Relaxed structures from a DFT study of the reaction Sb (adatom) + Ge (top layer) → Sb (top layer) + Ge (adatom) (incorporation of an adatom) on clean Si(001)-2×1, with its top layer of Ge

They can include metastable forms and reference structures, such as a clean host or a free molecule. Learned potentials proposed many of the starting structures, and made any amorphous part.

A slab (Ge16H32SbSi96, net moment 1 μB), relaxed in r2SCAN+rVV10 with the first 64 atoms held:
145
Lattice="15.3748 0 0 0 15.3748 0 0 0 25" pbc="T T F"
H 1.922 0.789 6
H 5.766 0.789 6
H 9.609 0.789 6
H 13.453 0.789 6
H 1.922 3.055 6
H 5.766 3.055 6
H 9.609 3.055 6
H 13.453 3.055 6
H 1.922 4.633 6
H 5.766 4.633 6
H 9.609 4.633 6
H 13.453 4.633 6
H 1.922 6.899 6
H 5.766 6.899 6
H 9.609 6.899 6
H 13.453 6.899 6
H 1.922 8.476 6
H 5.766 8.476 6
H 9.609 8.476 6
H 13.453 8.476 6
H 1.922 10.742 6
H 5.766 10.742 6
H 9.609 10.742 6
H 13.453 10.742 6
H 1.922 12.32 6
H 5.766 12.32 6
H 9.609 12.32 6
H 13.453 12.32 6
H 1.922 14.586 6
H 5.766 14.586 6
H 9.609 14.586 6
H 13.453 14.586 6
Si 1.922 1.922 6.968
Si 5.766 1.922 6.968
Si 9.609 1.922 6.968
Si 13.453 1.922 6.968
Si 1.922 5.766 6.968
Si 5.766 5.766 6.968
Si 9.609 5.766 6.968
Si 13.453 5.766 6.968
Si 1.922 9.609 6.968
Si 5.766 9.609 6.968
Si 9.609 9.609 6.968
Si 13.453 9.609 6.968
Si 1.922 13.453 6.968
Si 5.766 13.453 6.968
Si 9.609 13.453 6.968
Si 13.453 13.453 6.968
Si 0 1.922 8.327
Si 3.844 1.922 8.327
Si 7.687 1.922 8.327
Si 11.531 1.922 8.327
Si 0 5.766 8.327
Si 3.844 5.766 8.327
Si 7.687 5.766 8.327
Si 11.531 5.766 8.327
Si 0 9.609 8.327
Si 3.844 9.609 8.327
Si 7.687 9.609 8.327
Si 11.531 9.609 8.327
Si 0 13.453 8.327
Si 3.844 13.453 8.327
Si 7.687 13.453 8.327
Si 11.531 13.453 8.327
Si 7.673 0.001 9.683
Si 11.582 0 9.687
Si 3.853 3.844 9.693
Si 7.643 3.842 9.686
Si 11.556 3.847 9.693
Si 15.335 3.844 9.691
Si 3.9 7.686 9.687
Si 7.673 7.685 9.676
Si 11.568 7.68 9.671
Si 15.368 7.688 9.686
Si 3.863 11.533 9.682
Si 7.64 11.533 9.681
Si 11.524 11.541 9.665
Si 15.336 11.532 9.678
Si 3.882 15.37 9.692
Si 15.357 15.371 9.69
Si 9.631 0.003 10.964
Si 1.898 3.853 10.993
Si 9.596 3.851 10.97
Si 1.953 7.663 10.973
Si 9.628 7.685 10.957
Si 1.909 11.508 10.969
Si 9.586 11.528 10.968
Si 1.932 15.36 10.988
Si 5.785 0.003 11.115
Si 13.476 0.011 11.131
Si 5.746 3.843 11.118
Si 13.446 3.86 11.135
Si 5.799 7.675 11.116
Si 13.458 7.666 11.087
Si 5.748 11.528 11.114
Si 13.413 11.567 11.064
Si 1.916 1.914 12.317
Si 9.605 1.925 12.302
Si 1.897 5.771 12.345
Si 9.577 5.778 12.298
Si 1.985 9.588 12.303
Si 9.585 9.598 12.288
Si 1.894 13.414 12.323
Si 9.597 13.455 12.298
Si 13.419 9.63 12.387
Si 5.756 1.919 12.515
Si 13.45 1.936 12.53
Si 5.78 5.754 12.521
Si 13.505 5.787 12.548
Si 5.815 9.604 12.498
Si 5.765 13.455 12.504
Si 13.423 13.45 12.518
Si 0.039 9.674 13.595
Si 11.463 5.8 13.746
Si 11.472 9.592 13.73
Si 3.765 1.793 13.804
Si 11.449 1.793 13.802
Si 7.751 2.045 13.789
Si 0.066 2.088 13.815
Si 7.783 5.682 13.79
Si 3.782 5.888 13.786
Si 3.843 9.412 13.779
Si 7.799 9.692 13.784
Si 7.752 13.334 13.791
Si 0.031 13.361 13.821
Si 3.768 13.574 13.785
Si 11.436 13.601 13.801
Si 0.113 5.767 13.881
Ge 0.93 0.042 14.639
Ge 8.615 0.004 14.601
Ge 10.529 3.807 14.627
Ge 2.904 3.852 14.612
Ge 3.055 11.473 14.59
Ge 10.535 11.578 14.616
Ge 10.814 7.701 15.036
Ge 0.851 7.765 15.074
Ge 0.637 11.463 15.224
Ge 10.997 0.009 15.416
Ge 0.53 3.886 15.417
Ge 8.15 3.853 15.383
Ge 3.384 7.673 15.412
Sb 8.121 7.691 15.411
Ge 8.155 11.52 15.379
Ge 3.319 15.363 15.411
Ge 14.626 9.427 15.942

A slab (Ge16H32SbSi96, net moment 1 μB), relaxed in r2SCAN+rVV10 with the first 64 atoms held:
145
Lattice="15.3748 0 0 0 15.3748 0 0 0 25" pbc="T T F"
H 1.922 0.789 6
H 5.766 0.789 6
H 9.609 0.789 6
H 13.453 0.789 6
H 1.922 3.055 6
H 5.766 3.055 6
H 9.609 3.055 6
H 13.453 3.055 6
H 1.922 4.633 6
H 5.766 4.633 6
H 9.609 4.633 6
H 13.453 4.633 6
H 1.922 6.899 6
H 5.766 6.899 6
H 9.609 6.899 6
H 13.453 6.899 6
H 1.922 8.476 6
H 5.766 8.476 6
H 9.609 8.476 6
H 13.453 8.476 6
H 1.922 10.742 6
H 5.766 10.742 6
H 9.609 10.742 6
H 13.453 10.742 6
H 1.922 12.32 6
H 5.766 12.32 6
H 9.609 12.32 6
H 13.453 12.32 6
H 1.922 14.586 6
H 5.766 14.586 6
H 9.609 14.586 6
H 13.453 14.586 6
Si 1.922 1.922 6.968
Si 5.766 1.922 6.968
Si 9.609 1.922 6.968
Si 13.453 1.922 6.968
Si 1.922 5.766 6.968
Si 5.766 5.766 6.968
Si 9.609 5.766 6.968
Si 13.453 5.766 6.968
Si 1.922 9.609 6.968
Si 5.766 9.609 6.968
Si 9.609 9.609 6.968
Si 13.453 9.609 6.968
Si 1.922 13.453 6.968
Si 5.766 13.453 6.968
Si 9.609 13.453 6.968
Si 13.453 13.453 6.968
Si 0 1.922 8.327
Si 3.844 1.922 8.327
Si 7.687 1.922 8.327
Si 11.531 1.922 8.327
Si 0 5.766 8.327
Si 3.844 5.766 8.327
Si 7.687 5.766 8.327
Si 11.531 5.766 8.327
Si 0 9.609 8.327
Si 3.844 9.609 8.327
Si 7.687 9.609 8.327
Si 11.531 9.609 8.327
Si 0 13.453 8.327
Si 3.844 13.453 8.327
Si 7.687 13.453 8.327
Si 11.531 13.453 8.327
Si 0.004 0.009 9.666
Si 3.892 0.002 9.677
Si 7.673 0.002 9.68
Si 11.576 0 9.677
Si 3.86 3.844 9.682
Si 7.654 3.84 9.698
Si 11.549 3.84 9.686
Si 15.325 3.843 9.685
Si 3.889 7.686 9.685
Si 7.676 7.688 9.691
Si 11.568 7.689 9.699
Si 15.345 7.692 9.695
Si 3.852 11.528 9.677
Si 7.642 11.528 9.69
Si 11.541 11.532 9.682
Si 15.333 11.525 9.671
Si 1.948 0.001 10.963
Si 1.902 3.846 10.963
Si 9.607 3.834 10.996
Si 1.938 7.69 10.964
Si 9.62 7.7 11
Si 1.898 11.527 10.96
Si 9.59 11.499 10.982
Si 9.628 15.351 10.963
Si 5.783 0 11.105
Si 13.494 0.029 11.072
Si 5.745 3.844 11.117
Si 13.43 3.852 11.122
Si 5.785 7.682 11.118
Si 13.457 7.711 11.145
Si 5.731 11.519 11.105
Si 13.442 11.514 11.087
Si 1.93 1.923 12.297
Si 9.64 1.88 12.32
Si 1.921 5.768 12.299
Si 9.613 5.767 12.323
Si 1.914 9.611 12.306
Si 1.907 13.45 12.292
Si 9.552 13.432 12.295
Si 9.637 9.607 12.357
Si 13.498 13.471 12.402
Si 5.758 1.918 12.504
Si 13.476 1.921 12.511
Si 5.764 5.761 12.52
Si 13.446 5.772 12.519
Si 5.758 9.603 12.51
Si 5.72 13.448 12.481
Si 13.412 9.641 12.555
Si 11.493 13.522 13.592
Si 3.771 1.789 13.797
Si 11.5 1.829 13.823
Si 7.759 2.028 13.774
Si 0.086 2.061 13.792
Si 0.072 5.648 13.789
Si 7.772 5.603 13.773
Si 3.768 5.895 13.794
Si 11.463 5.937 13.812
Si 3.767 9.478 13.795
Si 0.057 9.753 13.792
Si 7.759 9.772 13.76
Si 0.048 13.332 13.773
Si 7.69 13.275 13.763
Si 3.747 13.573 13.78
Si 11.427 9.606 13.884
Ge 2.91 3.843 14.602
Ge 10.589 3.886 14.62
Ge 0.925 7.704 14.602
Ge 2.894 11.525 14.603
Ge 8.487 15.32 14.581
Ge 0.921 15.373 14.593
Sb 8.401 7.694 15.134
Ge 10.674 11.61 15.059
Ge 10.899 15.307 15.229
Ge 8.201 3.812 15.38
Ge 0.527 3.855 15.406
Ge 3.311 7.687 15.407
Ge 8.143 11.544 15.378
Ge 0.497 11.551 15.399
Ge 3.306 15.362 15.401
Ge 11.161 7.732 15.468
Ge 12.277 13.26 15.943
